Relaxed structures from a DFT study of interstitial N at the coincidence interface of NiAl(110) with O-terminated α-quartz SiO2(0001)

They can include metastable forms and reference structures, such as a clean host or a free molecule. Learned potentials proposed many of the starting structures, and made any amorphous part.

A slab (Al92Ni92O96Si40, net moment 1.5 μB), relaxed in r2SCAN with the first 54 atoms held:
320
Lattice="8.5906 0 0 0 20.2483 0 0 0 36.5" pbc="T T F"
Si 1.721 12.199 15.049
O 2.204 10.683 15.067
Si 1.805 7.101 15.336
Si 5.924 9.851 15.316
Si 1.688 17.089 15.341
Si 6.051 14.707 15.378
Si 6.151 19.43 15.353
Si 1.35 2.234 15.541
Si 5.831 4.633 15.468
O 5.475 0.411 16.125
O 1.165 8.38 16.137
O 6.087 8.532 16.229
O 5.422 11.062 16.289
O 6.557 13.489 16.318
O 2.344 15.921 16.283
O 1.01 3.581 16.354
O 2.326 6.003 16.386
O 5.229 15.69 16.383
O 0.728 17.831 16.438
O 6.41 18.176 16.367
O 6.87 3.853 16.504
Al 2.36 9.73 16.47
O 1.416 0.973 16.603
O 4.889 5.296 16.65
O 1.46 12.817 16.575
Al 8.49 4.444 17.481
Al 3.287 5 17.531
Al 5.874 12.322 17.498
Al 5.809 16.915 17.548
Al 3.006 16.685 17.829
Al 0.069 16.781 17.811
Al 0.117 0.612 17.944
Al 2.833 0.674 17.907
Al 5.644 0.659 17.853
Al 0.334 8.46 17.875
Al 0.188 12.48 17.932
Al 2.891 12.56 17.924
Ni 1.487 14.754 17.912
Al 5.774 8.43 17.958
Ni 4.417 14.513 18.017
Ni 7.367 14.653 18.017
Al 5.869 4.613 18.116
Ni 4.17 10.477 18.078
Ni 1.561 18.764 18.133
Ni 7.201 18.951 18.122
Ni 7.101 2.482 18.219
Ni 1.925 3.15 18.195
Ni 1.363 6.28 18.234
Ni 4.206 18.799 18.171
Ni 4.3 2.659 18.31
Ni 7.466 6.517 18.319
Ni 7.521 10.481 18.267
Ni 2.962 8.428 18.371
Ni 1.549 10.507 18.466
O 6.37 17.094 5.884
O 4.545 12.934 6.603
O 7.39 16.653 6.584
O 4.229 17.953 6.575
O 0.264 10.117 6.692
O 8.211 0.584 6.765
O 8.515 5.263 6.841
O 4.662 2.813 6.889
O 4.333 7.26 6.86
O 0.673 19.845 7.496
O 0.889 4.334 7.749
O 5.303 11.977 7.657
O 0.949 9.276 7.886
O 5.294 1.805 7.978
O 5.206 6.604 8.046
Si 8.351 10.341 8.215
Si 4.114 12.966 8.164
Si 4.256 17.95 8.16
Si 7.201 16.626 8.289
Si 8.165 0.412 8.37
Si 4.07 2.794 8.395
Si 8.278 5.183 8.437
Si 3.976 7.613 8.398
O 2.702 12.387 8.622
O 5.741 17.251 8.576
O 2.607 2.271 8.746
O 6.924 9.828 8.694
O 2.833 17.315 8.75
O 7.077 15.097 8.833
O 0.03 17.202 8.828
O 0.183 11.663 9.037
O 7.04 4.414 9.086
O 2.67 7.043 9.107
O 4.391 9.027 9.05
O 4.529 14.213 9.095
O 4.398 19.323 9.055
O 7.028 19.825 9.112
O 0.11 1.566 9.365
O 4.434 3.962 9.449
O 0.093 6.411 9.402
Si 1.47 17.337 9.629
Si 1.572 12.121 9.746
Si 5.744 9.569 9.757
Si 1.541 2.056 9.935
Si 5.913 14.622 9.858
Si 5.67 19.667 9.976
Si 5.831 4.393 10.148
Si 1.422 6.979 10.126
O 5.376 10.922 10.548
O 1.352 18.704 10.512
O 1.339 13.454 10.598
O 5.382 0.836 10.696
O 1.087 8.45 10.697
O 2.045 10.927 10.72
O 6.421 13.328 10.666
O 1.571 16.089 10.652
O 1.293 3.437 10.75
O 5.646 5.856 10.8
O 6.266 8.452 10.798
O 2.133 0.945 10.943
O 5.583 15.797 10.905
O 5.915 18.507 11.089
O 6.15 3.31 11.309
O 1.817 5.968 11.338
Si 5.822 12.115 11.541
Si 1.523 14.752 11.532
Si 1.646 9.656 11.621
Si 1.769 19.784 11.641
Si 6.066 7.132 11.688
Si 5.778 17.088 11.844
Si 5.737 1.852 11.884
Si 1.502 4.498 11.945
O 2.989 9.156 12.347
O 4.496 12.57 12.349
O 2.899 14.644 12.396
O 7.462 6.873 12.459
O 6.991 11.654 12.53
O 0.195 14.802 12.476
O 3.048 19.303 12.496
O 0.489 10.059 12.668
O 7.154 16.905 12.683
O 0.537 20.058 12.654
O 6.947 1.296 12.776
O 4.386 1.993 12.767
O 0.122 4.578 12.818
O 4.873 7.361 12.751
O 4.451 17.1 12.778
O 2.743 4.084 12.902
Si 3.85 13.703 13.31
Si 3.944 8.48 13.438
Si 8.104 11.037 13.502
Si 8.16 15.919 13.46
Si 8.138 0.631 13.62
Si 8.051 5.861 13.564
Si 3.853 18.391 13.553
Si 3.682 3.058 13.728
O 0.855 16.709 14.031
O 4.851 9.62 14.125
O 5.084 14.384 14.11
O 5.164 19.127 14.113
O 0.351 12.257 14.185
O 0.28 1.859 14.397
O 0.675 6.552 14.356
O 2.887 13.106 14.448
O 4.875 3.849 14.478
O 6.831 5.528 14.579
O 3.075 7.726 14.572
O 7.364 10.196 14.659
O 7.588 19.843 14.725
O 7.402 15.327 14.753
O 2.903 18.015 14.804
O 2.808 2.325 14.861
Ni 7.176 16.692 19.719
Ni 4.481 12.614 19.768
Ni 7.213 12.615 19.826
Ni 1.525 16.651 19.846
Ni 4.454 16.678 19.779
Ni 7.221 0.532 19.928
Al 0.119 14.621 19.903
Al 2.965 14.636 19.872
Al 5.851 14.645 19.901
Ni 1.517 0.438 19.987
Ni 4.359 0.492 19.994
Al 0.158 2.541 19.962
Ni 7.337 4.529 20.027
Ni 4.301 4.556 20.019
Al 5.812 6.529 20.039
Al 2.989 6.612 20.007
Ni 7.273 8.547 19.997
Al 5.837 10.588 19.98
Ni 1.552 12.592 20.018
Al 0.062 18.699 19.987
Al 5.8 18.743 19.992
Al 5.795 2.545 20.131
Ni 1.557 4.577 20.14
Ni 4.518 8.579 20.128
Al 2.919 18.69 20.058
Al 2.914 2.48 20.178
Al 0.156 6.57 20.218
Ni 1.479 8.593 20.244
Al 0.077 10.595 20.238
Al 3.061 10.557 20.168
Ni 1.545 14.635 21.886
Ni 7.241 14.643 21.923
Ni 4.417 14.657 21.896
Al 0.066 16.654 21.898
Al 2.978 16.655 21.904
Al 5.835 16.673 21.911
Al 0.078 0.474 22.003
Al 2.945 0.46 22.049
Al 5.823 0.476 22.02
Ni 7.282 2.499 22.031
Al 0.079 12.638 22.012
Al 3.019 12.633 21.992
Al 5.82 12.635 21.954
Ni 1.487 18.679 22.015
Ni 4.404 18.68 21.999
Ni 7.245 18.695 22.013
Ni 1.484 2.497 22.087
Ni 4.389 2.5 22.095
Al 0.104 4.528 22.117
Al 2.964 4.531 22.124
Al 5.829 4.521 22.073
Ni 4.408 6.539 22.053
Ni 7.231 6.524 22.096
Ni 1.588 6.559 22.137
Al 2.998 8.57 22.131
Al 5.865 8.561 22.104
Ni 1.572 10.609 22.134
Ni 4.456 10.596 22.109
Ni 7.202 10.621 22.108
Al 0.077 8.572 22.155
Al 0.104 14.641 23.947
Al 2.97 14.646 23.944
Ni 1.535 16.662 23.904
Ni 1.508 0.493 24.048
Ni 7.249 0.473 24.047
Ni 1.563 12.61 24.023
Ni 7.218 12.629 24.04
Al 5.819 14.657 23.961
Ni 4.404 16.686 23.975
Ni 7.234 16.669 23.998
Al 0.094 18.696 24.022
Al 2.946 18.7 24.007
Al 5.822 18.694 24.032
Ni 4.405 0.475 24.051
Al 0.086 2.514 24.103
Al 2.952 2.503 24.095
Al 5.841 2.492 24.099
Ni 4.416 4.504 24.133
Al 2.997 6.545 24.146
Al 5.82 6.541 24.139
Al 0.101 6.551 24.128
Ni 4.42 8.568 24.126
Ni 7.261 8.573 24.148
Al 0.095 10.603 24.095
Al 2.988 10.599 24.104
Al 5.836 10.607 24.125
Ni 4.419 12.622 24.089
Ni 1.528 4.545 24.154
Ni 7.252 4.534 24.159
Ni 1.538 8.578 24.161
Ni 7.285 14.671 25.95
Al 0.177 16.66 25.926
Al 2.95 0.48 26.048
Al 0.094 12.629 25.99
Ni 1.546 14.62 25.97
Ni 4.352 14.683 25.952
Al 2.912 16.675 25.96
Ni 4.332 18.693 26.006
Ni 7.295 18.66 26.026
Al 5.831 0.411 26.1
Al 0.102 0.482 26.055
Ni 1.532 2.506 26.105
Ni 4.4 2.479 26.113
Ni 7.255 2.496 26.117
Al 2.975 4.518 26.148
Ni 1.567 6.563 26.127
Ni 7.243 6.556 26.134
Al 2.99 8.587 26.135
Al 5.819 8.585 26.139
Ni 1.528 10.597 26.1
Ni 4.408 10.612 26.088
Ni 7.263 10.613 26.103
Al 2.997 12.62 26.109
Al 5.785 16.664 26.091
Ni 1.532 18.717 26.057
Al 0.106 4.548 26.186
Al 5.819 4.524 26.182
Ni 4.399 6.555 26.2
Al 0.102 8.551 26.182
Al 5.779 12.707 26.202
Ni 1.482 12.642 27.923
Ni 7.35 12.617 27.94
Ni 4.183 16.593 27.947
Ni 7.458 16.663 27.854
Ni 1.557 0.464 27.983
Ni 4.353 0.475 28.019
Ni 7.292 0.496 28.018
Ni 5.868 14.759 27.954
Ni 1.492 16.684 28.031
Ni 5.788 18.538 27.963
Ni 1.571 4.482 28.069
Ni 0.118 6.472 28.104
Ni 1.572 8.636 28.087
Ni 4.386 8.666 28.071
Ni 7.242 8.655 28.088
Al 0.076 14.597 28.059
Al 2.985 14.576 28.075
Al 0.068 18.77 28.101
Al 0.119 2.476 28.22
Al 2.968 2.487 28.233
Al 5.819 2.458 28.162
Ni 7.252 4.487 28.154
Ni 4.364 4.574 28.167
Al 5.904 6.65 28.223
Al 0.115 10.658 28.215
Al 2.956 10.678 28.161
Al 5.845 10.652 28.152
Al 3.023 18.686 28.162
Al 2.879 6.585 28.27
Al 5.863 16.729 29.571
Al 5.846 19.99 29.698
Al 0.102 7.997 29.79
Al 5.827 4.547 29.997
Al 8.587 16.682 29.951

A slab (Al92NNi92O96Si40, net moment 0.9 μB), relaxed in r2SCAN with the first 54 atoms held:
321
Lattice="8.5906 0 0 0 20.2483 0 0 0 36.5" pbc="T T F"
Si 1.721 12.199 15.049
O 2.204 10.683 15.067
Si 1.805 7.101 15.336
Si 5.924 9.851 15.316
Si 1.688 17.089 15.341
Si 6.051 14.707 15.378
Si 6.151 19.43 15.353
Si 1.35 2.234 15.541
Si 5.831 4.633 15.468
O 5.475 0.411 16.125
O 1.165 8.38 16.137
O 6.087 8.532 16.229
O 5.422 11.062 16.289
O 6.557 13.489 16.318
O 2.344 15.921 16.283
O 1.01 3.581 16.354
O 2.326 6.003 16.386
O 5.229 15.69 16.383
O 0.728 17.831 16.438
O 6.41 18.176 16.367
O 6.87 3.853 16.504
Al 2.36 9.73 16.47
O 1.416 0.973 16.603
O 4.889 5.296 16.65
O 1.46 12.817 16.575
Al 8.49 4.444 17.481
Al 3.287 5 17.531
Al 5.874 12.322 17.498
Al 5.809 16.915 17.548
Al 3.006 16.685 17.829
Al 0.069 16.781 17.811
Al 0.117 0.612 17.944
Al 2.833 0.674 17.907
Al 5.644 0.659 17.853
Al 0.334 8.46 17.875
Al 0.188 12.48 17.932
Al 2.891 12.56 17.924
Ni 1.487 14.754 17.912
Al 5.774 8.43 17.958
Ni 4.417 14.513 18.017
Ni 7.367 14.653 18.017
Al 5.869 4.613 18.116
Ni 4.17 10.477 18.078
Ni 1.561 18.764 18.133
Ni 7.201 18.951 18.122
Ni 7.101 2.482 18.219
Ni 1.925 3.15 18.195
Ni 1.363 6.28 18.234
Ni 4.206 18.799 18.171
Ni 4.3 2.659 18.31
Ni 7.466 6.517 18.319
Ni 7.521 10.481 18.267
Ni 2.962 8.428 18.371
Ni 1.549 10.507 18.466
O 2.464 19.513 4.909
N 2.493 18.732 5.713
O 3.125 13.867 6.603
O 8.283 0.675 6.719
O 0.191 10.12 6.745
O 8.461 5.265 6.846
O 3.637 19.154 6.829
O 4.543 2.915 6.853
O 4.277 7.266 6.855
O 0.619 19.847 7.49
O 0.828 4.319 7.743
O 5.218 1.847 7.856
O 5.141 6.564 8.02
O 0.784 9.242 7.961
O 5.271 12.679 7.975
Si 3.696 13.286 7.962
O 4.741 16.906 7.982
O 6.128 17.425 7.977
Si 3.746 18.241 8.144
Si 8.24 10.376 8.249
Si 8.106 0.466 8.312
Si 4.017 2.812 8.379
Si 8.224 5.172 8.441
Si 3.918 7.571 8.404
O 2.633 12.223 8.59
O 6.808 14.862 8.593
O 2.329 17.591 8.594
O 2.561 2.272 8.737
O 6.759 9.947 8.655
Si 6.877 16.408 9.045
O 6.867 19.961 8.955
O 6.987 4.395 9.084
O 2.601 6.989 9.081
O 4.324 8.957 9.109
O 0.087 11.661 9.112
Si 5.688 13.805 9.101
O 4.138 14.357 9.184
O 8.376 16.99 9.155
O 0.069 1.563 9.362
O 0.037 6.38 9.427
O 4.335 19.163 9.363
O 4.4 3.924 9.486
Si 1.535 12.094 9.742
Si 5.681 9.539 9.776
Si 1.252 17.324 9.751
Si 1.512 2.023 9.933
Si 5.659 19.797 10.006
Si 1.379 6.95 10.13
Si 5.79 4.406 10.16
O 6.206 13.215 10.52
O 6.09 16.412 10.476
O 5.345 1.023 10.599
O 1.351 13.452 10.585
O 1.065 8.413 10.722
O 6.348 8.395 10.706
O 5.285 10.759 10.733
O 1.715 16.097 10.684
O 1.148 18.657 10.684
O 1.276 3.377 10.797
O 5.581 5.878 10.774
O 1.981 10.915 10.753
O 2.116 0.873 10.883
O 1.791 5.93 11.331
O 6.155 18.896 11.264
O 6.138 3.401 11.384
Si 5.744 12.07 11.547
Si 1.554 14.742 11.522
Si 1.594 9.641 11.635
Si 6.07 7.135 11.652
Si 1.734 19.774 11.685
Si 5.983 17.363 11.763
Si 5.726 1.916 11.879
Si 1.49 4.471 11.958
O 7.449 6.832 12.44
O 2.926 9.157 12.393
O 4.467 12.524 12.426
O 2.886 14.628 12.449
O 0.187 14.84 12.425
O 6.996 11.758 12.513
O 3.043 19.293 12.493
O 4.568 17.178 12.56
O 6.932 1.313 12.749
O 4.884 7.423 12.709
O 0.419 10.039 12.669
O 0.586 20.154 12.749
O 4.378 1.99 12.774
O 7.211 17.007 12.75
O 2.742 4.089 12.919
O 0.124 4.558 12.852
Si 3.845 13.691 13.342
Si 3.929 8.492 13.436
Si 8.077 11.075 13.477
Si 8.166 15.925 13.45
Si 3.891 18.344 13.481
Si 8.11 0.684 13.641
Si 8.047 5.853 13.565
Si 3.677 3.056 13.733
O 0.86 16.684 14.049
O 4.829 9.623 14.148
O 5.077 14.398 14.121
O 5.165 19.085 14.127
O 0.363 12.265 14.172
O 0.219 1.917 14.443
O 0.662 6.561 14.362
O 4.869 3.836 14.497
O 2.904 13.117 14.514
O 6.824 5.535 14.586
O 3.091 7.7 14.577
O 7.34 10.239 14.647
O 7.401 15.312 14.736
O 2.953 17.909 14.735
O 7.575 19.876 14.735
O 2.799 2.305 14.854
Ni 7.176 16.691 19.72
Ni 4.481 12.614 19.768
Ni 7.213 12.614 19.826
Ni 1.525 16.65 19.848
Ni 4.454 16.679 19.779
Ni 7.221 0.533 19.927
Al 0.119 14.621 19.903
Al 2.965 14.636 19.872
Al 5.851 14.645 19.901
Ni 1.517 0.437 19.987
Ni 4.359 0.493 19.993
Al 0.157 2.54 19.962
Ni 7.338 4.529 20.026
Ni 4.3 4.555 20.019
Al 5.812 6.529 20.04
Al 2.989 6.612 20.007
Ni 7.272 8.547 19.996
Al 5.836 10.588 19.98
Ni 1.552 12.593 20.019
Al 0.062 18.699 19.987
Al 5.801 18.743 19.992
Al 5.795 2.545 20.13
Ni 1.557 4.577 20.14
Ni 4.518 8.579 20.127
Al 2.919 18.689 20.058
Al 2.914 2.48 20.178
Al 0.156 6.57 20.218
Ni 1.479 8.593 20.245
Al 0.077 10.595 20.237
Al 3.061 10.557 20.168
Ni 1.545 14.635 21.886
Ni 7.24 14.643 21.923
Ni 4.417 14.657 21.895
Al 0.066 16.654 21.898
Al 2.978 16.655 21.904
Al 5.835 16.673 21.911
Al 0.077 0.474 22.003
Al 2.945 0.46 22.049
Al 5.823 0.476 22.02
Ni 7.282 2.498 22.031
Al 0.079 12.638 22.012
Al 3.019 12.633 21.993
Al 5.82 12.635 21.954
Ni 1.487 18.679 22.015
Ni 4.404 18.68 21.999
Ni 7.245 18.695 22.013
Ni 1.484 2.496 22.087
Ni 4.389 2.499 22.094
Al 0.104 4.528 22.117
Al 2.964 4.531 22.125
Al 5.829 4.521 22.073
Ni 4.408 6.539 22.053
Ni 7.231 6.524 22.096
Ni 1.588 6.558 22.138
Al 2.998 8.569 22.13
Al 5.865 8.561 22.103
Ni 1.571 10.609 22.134
Ni 4.456 10.596 22.108
Ni 7.202 10.621 22.108
Al 0.077 8.572 22.155
Al 0.104 14.641 23.947
Al 2.97 14.646 23.944
Ni 1.535 16.662 23.905
Ni 1.508 0.493 24.048
Ni 7.249 0.472 24.047
Ni 1.563 12.61 24.022
Ni 7.218 12.628 24.041
Al 5.819 14.657 23.961
Ni 4.405 16.685 23.976
Ni 7.234 16.669 23.999
Al 0.094 18.696 24.022
Al 2.946 18.699 24.007
Al 5.822 18.693 24.031
Ni 4.405 0.474 24.05
Al 0.086 2.514 24.103
Al 2.952 2.503 24.095
Al 5.841 2.491 24.099
Ni 4.416 4.504 24.134
Al 2.997 6.545 24.146
Al 5.82 6.541 24.139
Al 0.101 6.551 24.128
Ni 4.42 8.568 24.126
Ni 7.261 8.573 24.148
Al 0.095 10.603 24.095
Al 2.987 10.598 24.104
Al 5.836 10.606 24.125
Ni 4.419 12.621 24.089
Ni 1.528 4.544 24.154
Ni 7.252 4.533 24.159
Ni 1.538 8.578 24.16
Ni 7.285 14.671 25.95
Al 0.177 16.659 25.926
Al 2.95 0.48 26.048
Al 0.095 12.629 25.99
Ni 1.546 14.619 25.97
Ni 4.352 14.683 25.952
Al 2.912 16.675 25.961
Ni 4.333 18.693 26.006
Ni 7.295 18.66 26.026
Al 5.831 0.411 26.099
Al 0.102 0.482 26.055
Ni 1.532 2.505 26.105
Ni 4.4 2.479 26.114
Ni 7.255 2.495 26.117
Al 2.975 4.518 26.148
Ni 1.567 6.563 26.127
Ni 7.243 6.556 26.135
Al 2.99 8.586 26.135
Al 5.819 8.585 26.138
Ni 1.528 10.597 26.1
Ni 4.408 10.612 26.088
Ni 7.263 10.612 26.103
Al 2.997 12.619 26.109
Al 5.785 16.664 26.091
Ni 1.532 18.717 26.057
Al 0.106 4.548 26.186
Al 5.819 4.524 26.182
Ni 4.399 6.555 26.2
Al 0.102 8.551 26.181
Al 5.779 12.707 26.203
Ni 1.482 12.641 27.923
Ni 7.35 12.617 27.94
Ni 4.183 16.592 27.947
Ni 7.459 16.663 27.854
Ni 1.557 0.464 27.983
Ni 4.353 0.475 28.019
Ni 7.291 0.496 28.017
Ni 5.869 14.759 27.954
Ni 1.492 16.684 28.031
Ni 5.787 18.538 27.963
Ni 1.571 4.481 28.069
Ni 0.118 6.472 28.104
Ni 1.572 8.635 28.087
Ni 4.386 8.666 28.071
Ni 7.242 8.655 28.087
Al 0.075 14.597 28.059
Al 2.984 14.576 28.075
Al 0.068 18.771 28.1
Al 0.119 2.476 28.22
Al 2.967 2.487 28.233
Al 5.819 2.458 28.162
Ni 7.252 4.487 28.154
Ni 4.364 4.574 28.167
Al 5.904 6.65 28.224
Al 0.115 10.657 28.215
Al 2.955 10.678 28.161
Al 5.845 10.652 28.152
Al 3.023 18.686 28.162
Al 2.879 6.585 28.27
Al 5.863 16.728 29.571
Al 5.846 19.99 29.698
Al 0.101 7.997 29.79
Al 5.827 4.546 29.997
Al 8.588 16.682 29.951

A slab (Al92Ni92O96Si40, net moment 3.9 μB), relaxed in r2SCAN with the first 54 atoms held:
320
Lattice="8.5906 0 0 0 20.2483 0 0 0 36.5" pbc="T T F"
Si 1.721 12.199 15.049
O 2.204 10.683 15.067
Si 1.805 7.101 15.336
Si 5.924 9.851 15.316
Si 1.688 17.089 15.341
Si 6.051 14.707 15.378
Si 6.151 19.43 15.353
Si 1.35 2.234 15.541
Si 5.831 4.633 15.468
O 5.475 0.411 16.125
O 1.165 8.38 16.137
O 6.087 8.532 16.229
O 5.422 11.062 16.289
O 6.557 13.489 16.318
O 2.344 15.921 16.283
O 1.01 3.581 16.354
O 2.326 6.003 16.386
O 5.229 15.69 16.383
O 0.728 17.831 16.438
O 6.41 18.176 16.367
O 6.87 3.853 16.504
Al 2.36 9.73 16.47
O 1.416 0.973 16.603
O 4.889 5.296 16.65
O 1.46 12.817 16.575
Al 8.49 4.444 17.481
Al 3.287 5 17.531
Al 5.874 12.322 17.498
Al 5.809 16.915 17.548
Al 3.006 16.685 17.829
Al 0.069 16.781 17.811
Al 0.117 0.612 17.944
Al 2.833 0.674 17.907
Al 5.644 0.659 17.853
Al 0.334 8.46 17.875
Al 0.188 12.48 17.932
Al 2.891 12.56 17.924
Ni 1.487 14.754 17.912
Al 5.774 8.43 17.958
Ni 4.417 14.513 18.017
Ni 7.367 14.653 18.017
Al 5.869 4.613 18.116
Ni 4.17 10.477 18.078
Ni 1.561 18.764 18.133
Ni 7.201 18.951 18.122
Ni 7.101 2.482 18.219
Ni 1.925 3.15 18.195
Ni 1.363 6.28 18.234
Ni 4.206 18.799 18.171
Ni 4.3 2.659 18.31
Ni 7.466 6.517 18.319
Ni 7.521 10.481 18.267
Ni 2.962 8.428 18.371
Ni 1.549 10.507 18.466
O 2.196 18.895 5.748
O 3.11 13.88 6.619
O 8.368 0.615 6.75
O 4.513 2.936 6.847
O 8.46 5.272 6.85
O 0.188 10.108 6.757
O 3.747 19.059 6.75
O 4.27 7.264 6.857
O 0.654 19.797 7.588
O 0.822 4.319 7.747
O 5.184 1.85 7.835
O 5.134 6.563 8.024
O 0.774 9.236 7.982
O 5.264 12.675 7.969
Si 3.692 13.283 7.972
O 4.741 16.884 8.023
O 6.123 17.413 8.012
Si 3.749 18.226 8.127
Si 8.114 0.447 8.337
Si 8.232 10.375 8.258
Si 3.994 2.818 8.374
Si 8.217 5.171 8.442
Si 3.91 7.568 8.406
O 2.624 12.221 8.588
O 6.813 14.848 8.598
O 2.32 17.601 8.57
O 2.54 2.277 8.739
O 6.747 9.956 8.661
O 6.84 19.969 8.94
O 6.976 4.394 9.079
O 2.594 6.984 9.085
O 4.315 8.955 9.112
O 0.081 11.664 9.114
Si 5.691 13.792 9.102
Si 6.884 16.39 9.063
O 4.142 14.345 9.197
O 8.379 16.978 9.164
O 4.308 19.173 9.346
O 0.052 1.56 9.384
O 0.03 6.374 9.436
O 4.389 3.918 9.489
Si 1.529 12.095 9.743
Si 1.259 17.325 9.743
Si 5.674 9.532 9.779
Si 1.5 2.023 9.94
Si 5.637 19.793 9.993
Si 1.373 6.947 10.134
Si 5.782 4.398 10.158
O 6.211 13.192 10.514
O 6.106 16.379 10.499
O 5.329 1.013 10.603
O 1.352 13.455 10.585
O 1.062 8.411 10.726
O 6.346 8.382 10.697
O 1.738 16.098 10.669
O 1.154 18.655 10.68
O 1.267 3.377 10.805
O 5.575 5.867 10.781
O 5.277 10.743 10.75
O 1.976 10.914 10.752
O 2.114 0.874 10.888
O 6.139 18.88 11.24
O 1.788 5.93 11.338
O 6.137 3.389 11.377
Si 1.557 14.749 11.516
Si 1.59 9.64 11.636
Si 5.739 12.06 11.552
Si 6.066 7.128 11.65
Si 1.736 19.771 11.684
Si 5.98 17.356 11.767
Si 5.723 1.907 11.877
Si 1.487 4.47 11.964
O 7.445 6.83 12.441
O 2.921 9.16 12.397
O 4.461 12.529 12.421
O 0.182 14.86 12.408
O 6.987 11.757 12.525
O 2.881 14.632 12.454
O 3.045 19.291 12.492
O 4.566 17.173 12.564
O 6.933 1.304 12.744
O 4.88 7.425 12.705
O 0.414 10.04 12.668
O 0.587 20.145 12.75
O 4.379 1.987 12.779
O 7.209 17.026 12.764
O 2.741 4.086 12.921
O 0.122 4.557 12.861
Si 3.842 13.694 13.342
Si 3.928 8.493 13.435
Si 8.164 15.932 13.448
Si 8.075 11.075 13.481
Si 3.891 18.343 13.482
Si 8.111 0.681 13.64
Si 8.045 5.855 13.567
Si 3.677 3.055 13.735
O 0.862 16.683 14.05
O 4.83 9.623 14.147
O 5.075 14.398 14.122
O 5.166 19.085 14.125
O 0.364 12.266 14.171
O 0.222 1.914 14.44
O 0.661 6.565 14.362
O 4.87 3.837 14.496
O 2.904 13.117 14.514
O 6.824 5.539 14.591
O 3.092 7.701 14.579
O 7.343 10.238 14.653
O 7.4 15.309 14.73
O 2.953 17.911 14.736
O 7.576 19.876 14.737
O 2.801 2.306 14.858
Ni 7.176 16.691 19.72
Ni 4.481 12.614 19.768
Ni 7.212 12.614 19.826
Ni 1.525 16.65 19.848
Ni 4.454 16.679 19.779
Ni 7.222 0.533 19.927
Al 0.119 14.621 19.903
Al 2.965 14.636 19.872
Al 5.851 14.645 19.901
Ni 1.516 0.437 19.988
Ni 4.359 0.493 19.993
Al 0.157 2.54 19.962
Ni 7.338 4.529 20.026
Ni 4.3 4.555 20.019
Al 5.812 6.528 20.04
Al 2.989 6.612 20.007
Ni 7.272 8.547 19.996
Al 5.836 10.588 19.98
Ni 1.552 12.593 20.019
Al 0.062 18.698 19.987
Al 5.801 18.743 19.992
Al 5.795 2.545 20.13
Ni 1.557 4.577 20.14
Ni 4.518 8.579 20.127
Al 2.919 18.689 20.058
Al 2.914 2.48 20.178
Al 0.156 6.57 20.218
Ni 1.479 8.593 20.245
Al 0.077 10.595 20.237
Al 3.061 10.557 20.168
Ni 1.545 14.635 21.886
Ni 7.24 14.643 21.923
Ni 4.417 14.657 21.896
Al 0.066 16.654 21.898
Al 2.978 16.655 21.904
Al 5.835 16.673 21.911
Al 0.077 0.474 22.003
Al 2.945 0.46 22.049
Al 5.823 0.476 22.02
Ni 7.282 2.498 22.031
Al 0.079 12.638 22.012
Al 3.019 12.633 21.993
Al 5.82 12.635 21.954
Ni 1.487 18.679 22.015
Ni 4.404 18.68 21.999
Ni 7.245 18.695 22.013
Ni 1.484 2.496 22.087
Ni 4.389 2.499 22.094
Al 0.104 4.528 22.117
Al 2.964 4.531 22.125
Al 5.829 4.521 22.073
Ni 4.408 6.539 22.053
Ni 7.231 6.524 22.096
Ni 1.588 6.558 22.138
Al 2.998 8.569 22.13
Al 5.865 8.561 22.103
Ni 1.571 10.609 22.133
Ni 4.456 10.596 22.108
Ni 7.202 10.621 22.108
Al 0.077 8.571 22.155
Al 0.104 14.641 23.947
Al 2.97 14.646 23.944
Ni 1.535 16.662 23.905
Ni 1.508 0.493 24.048
Ni 7.249 0.472 24.047
Ni 1.563 12.61 24.022
Ni 7.218 12.628 24.041
Al 5.819 14.656 23.961
Ni 4.405 16.685 23.976
Ni 7.234 16.669 23.999
Al 0.094 18.696 24.022
Al 2.946 18.699 24.007
Al 5.822 18.693 24.031
Ni 4.405 0.474 24.05
Al 0.086 2.514 24.103
Al 2.952 2.503 24.095
Al 5.841 2.491 24.099
Ni 4.416 4.504 24.134
Al 2.997 6.545 24.146
Al 5.82 6.541 24.138
Al 0.101 6.551 24.128
Ni 4.42 8.568 24.126
Ni 7.261 8.573 24.148
Al 0.095 10.603 24.095
Al 2.987 10.598 24.104
Al 5.836 10.606 24.125
Ni 4.419 12.621 24.089
Ni 1.528 4.544 24.154
Ni 7.252 4.533 24.159
Ni 1.538 8.578 24.16
Ni 7.285 14.671 25.95
Al 0.177 16.659 25.926
Al 2.95 0.48 26.048
Al 0.095 12.629 25.99
Ni 1.546 14.619 25.97
Ni 4.352 14.683 25.952
Al 2.912 16.674 25.961
Ni 4.333 18.693 26.006
Ni 7.295 18.66 26.026
Al 5.831 0.411 26.099
Al 0.102 0.482 26.055
Ni 1.532 2.505 26.105
Ni 4.4 2.479 26.114
Ni 7.255 2.495 26.116
Al 2.975 4.518 26.148
Ni 1.567 6.563 26.127
Ni 7.243 6.555 26.135
Al 2.99 8.586 26.135
Al 5.819 8.584 26.138
Ni 1.528 10.597 26.1
Ni 4.408 10.612 26.088
Ni 7.263 10.612 26.103
Al 2.997 12.619 26.109
Al 5.785 16.663 26.091
Ni 1.532 18.717 26.057
Al 0.106 4.548 26.186
Al 5.819 4.524 26.182
Ni 4.399 6.555 26.2
Al 0.102 8.551 26.181
Al 5.779 12.707 26.203
Ni 1.482 12.641 27.923
Ni 7.35 12.617 27.94
Ni 4.183 16.592 27.947
Ni 7.459 16.663 27.854
Ni 1.557 0.464 27.983
Ni 4.353 0.475 28.019
Ni 7.292 0.496 28.017
Ni 5.869 14.759 27.954
Ni 1.492 16.684 28.031
Ni 5.787 18.538 27.963
Ni 1.571 4.481 28.069
Ni 0.118 6.472 28.104
Ni 1.572 8.635 28.087
Ni 4.386 8.666 28.071
Ni 7.242 8.655 28.087
Al 0.075 14.596 28.059
Al 2.985 14.576 28.075
Al 0.068 18.77 28.101
Al 0.119 2.476 28.22
Al 2.967 2.487 28.233
Al 5.819 2.458 28.162
Ni 7.252 4.486 28.154
Ni 4.364 4.574 28.167
Al 5.904 6.65 28.224
Al 0.115 10.657 28.215
Al 2.955 10.678 28.161
Al 5.845 10.652 28.152
Al 3.023 18.685 28.163
Al 2.879 6.585 28.27
Al 5.863 16.729 29.57
Al 5.846 19.99 29.698
Al 0.101 7.997 29.79
Al 5.827 4.546 29.997
Al 8.588 16.682 29.951
